Relaxed structures from a DFT study of the aqueous oxidation of the Ge-Si bond of Ge(GeH3)2(OH)-SiH3 (a cluster model of SiGe) by HO2⁻; 3 further explicit waters, multistep oxidation

They can include metastable forms and fragments. Learned potentials proposed many of the starting structures.

The reactants' complex (3 Ge, 17 H, 6 O and 1 Si atoms, charge -1, singlet), relaxed in B3LYP-D4 in a continuum of water:
27
pbc="F F F"
O -0.826 0.293 -0.711
Ge 0.856 0.498 -0.127
Ge 2.354 0.306 -2.062
Ge 1.419 -1.287 1.461
Si 1.06 2.67 0.883
O -2.107 0.489 2.186
O -2.642 0.96 0.926
O -1.192 1.386 -3.077
O -1.576 -2.177 -0.781
O -2.324 -2.194 1.818
H -1.245 -1.209 -0.794
H 3.836 0.483 -1.662
H 2.028 1.37 -3.138
H 2.209 -1.082 -2.728
H 1.133 -2.678 0.85
H 0.626 -1.182 2.781
H 2.924 -1.235 1.815
H 0.205 2.792 2.094
H 2.47 2.931 1.284
H 0.649 3.728 -0.08
H -1.885 0.722 0.253
H -0.298 1.528 -3.421
H -1.045 0.971 -2.168
H -0.779 -2.715 -0.9
H -2.036 -2.259 0.867
H -1.609 -2.611 2.322
H -2.205 -0.499 2.11

The products' complex (3 Ge, 17 H, 6 O and 1 Si atoms, charge -1, singlet), relaxed in B3LYP-D4 in a continuum of water:
27
pbc="F F F"
O -1.208 1.841 0.524
Ge 0.511 1.54 -0.004
Ge 1.868 3.226 1.118
Ge 0.587 1.319 -2.443
Si 0.045 -2.799 -1.582
O -1.168 -2.674 2.119
O -0.516 -1.901 -0.368
O 0.969 -0.061 0.738
O 0.135 -0.386 3.292
O -2.585 -0.304 -0.55
H -1.788 1.135 0.142
H 1.466 4.629 0.628
H 1.656 3.135 2.641
H 3.354 2.986 0.794
H 0.309 2.688 -3.095
H -0.469 0.309 -2.93
H 1.983 0.834 -2.88
H -0.86 -2.788 -2.775
H 0.218 -4.238 -1.206
H 1.381 -2.334 -2.071
H -2.747 -0.136 -1.49
H 0.438 -0.802 0.294
H -0.938 -2.444 1.177
H 0.466 -0.204 2.372
H -0.778 -1.937 2.632
H -1.802 -0.941 -0.53
H -0.527 0.303 3.453

An intermediate (3 Ge, 17 H, 6 O and 1 Si atoms, charge -1, singlet), relaxed in B3LYP-D4 in a continuum of water:
27
pbc="F F F"
O -0.894 -0.276 -0.239
Ge 0.025 0.769 1.177
Ge 0.145 -1.119 2.837
Ge -2.119 1.662 2.148
Si 2.201 -2.79 -0.824
O 0.463 -1.435 -2.083
O 1.818 -1.319 -1.563
O 0.211 2.439 -3.031
O 2.244 1.442 -1.33
O -2.136 1.613 -1.712
H -1.731 0.888 -1.164
H -0.95 -2.212 2.641
H -0.005 -0.666 4.32
H 1.487 -1.91 2.819
H -3.243 0.621 2.442
H -1.93 2.429 3.491
H -2.807 2.699 1.207
H 3.56 -2.546 -0.293
H 1.229 -3.081 0.25
H 2.195 -3.872 -1.834
H -1.532 -0.91 0.123
H -0.08 -0.968 -1.348
H -0.617 2.184 -2.566
H 2.222 0.472 -1.476
H 1.763 1.533 -0.478
H -2.451 2.256 -1.057
H 0.931 2.095 -2.457

An intermediate (3 Ge, 17 H, 6 O and 1 Si atoms, charge -1, singlet), relaxed in B3LYP-D4 in a continuum of water:
27
pbc="F F F"
O -0.812 -0.264 -1
Ge 0.782 0.291 -0.166
Ge 1.523 -1.651 1.135
Ge 2.317 0.565 -2.056
Si 0.397 2.287 1.132
O -1.497 2.002 1.081
O -2.079 2.012 -0.256
O -0.632 -1.056 -3.592
O -2.103 -2.129 0.543
O -2.388 -0.153 2.375
H -1.247 -0.992 -0.489
H 0.686 -1.829 2.422
H 3.002 -1.497 1.556
H 1.399 -2.953 0.31
H 2.464 -0.746 -2.864
H 3.724 0.97 -1.562
H 1.829 1.66 -3.031
H 0.126 2.229 2.609
H 1.941 2.431 1.304
H 0.235 3.564 0.37
H -1.751 1.152 -0.633
H 0.306 -1.249 -3.736
H -0.681 -0.77 -2.643
H -2.207 -1.473 1.281
H -1.493 -2.8 0.884
H -2.045 0.658 1.896
H -1.796 -0.26 3.134
